Relaxed point defects in LiSnTe2 (R-3m)

Each is one defect in a periodic cell, named by the atoms that it adds and removes. Nearby atoms may have rearranged, and its site needn't be the most stable one. Unless it was free, the lattice is the bulk crystal's, which may come from another functional.

One Sn vacancy (Li12Sn11Te24), relaxed in r2SCAN:
47
Lattice="-8.4978 2.4531 -7.083 -2.1244 -8.5859 -7.083 10.6222 -23.3045 14.166" pbc="T T T"
Sn -8.499 -7.357 -10.625
Te -6.352 -13.522 -8.851
Te -6.404 -6.131 -8.833
Te -8.512 -2.48 -8.833
Li -4.288 -12.335 -7.023
Li -6.453 -8.585 -7.023
Te -4.237 -14.607 -5.389
Te -6.371 -3.678 -5.372
Te -2.11 -11.012 -5.333
Te -4.218 -7.361 -5.333
Sn -2.154 -13.558 -3.571
Sn -4.283 -9.832 -3.574
Sn -2.183 -20.751 -3.542
Sn -2.123 -6.135 -3.542
Sn -4.249 -2.453 -3.542
Te -0.043 -19.599 -1.75
Te -2.032 -15.892 -1.761
Te -0.015 -12.233 -1.768
Te -2.152 -8.602 -1.736
Te -2.127 -1.228 -1.711
Li -0.096 -14.774 -0.061
Li 0.096 -22.022 0.061
Li 2.187 -18.44 0.078
Li -2.13 -10.964 0.078
Li -0.086 -7.409 0.062
Te 2.152 -28.195 1.736
Te 0.102 -9.858 1.694
Te 2.032 -20.905 1.761
Te 0.043 -17.198 1.75
Te 2.044 -13.538 1.791
Sn 2.183 -16.046 3.542
Sn 2.053 -8.578 3.512
Sn 4.283 -26.965 3.574
Sn 2.154 -23.239 3.571
Te 6.454 -25.711 5.292
Te 4.25 -14.769 5.333
Te 4.237 -22.189 5.389
Te 2.022 -18.353 5.389
Li 6.453 -28.211 7.023
Li 4.288 -24.462 7.023
Li 2.211 -20.801 7.021
Li 6.311 -20.809 7.005
Li 4.254 -17.247 7.005
Te 6.372 -15.894 8.833
Te 8.513 -27.017 8.851
Te 6.352 -23.275 8.851
Sn 8.569 -22.085 10.654
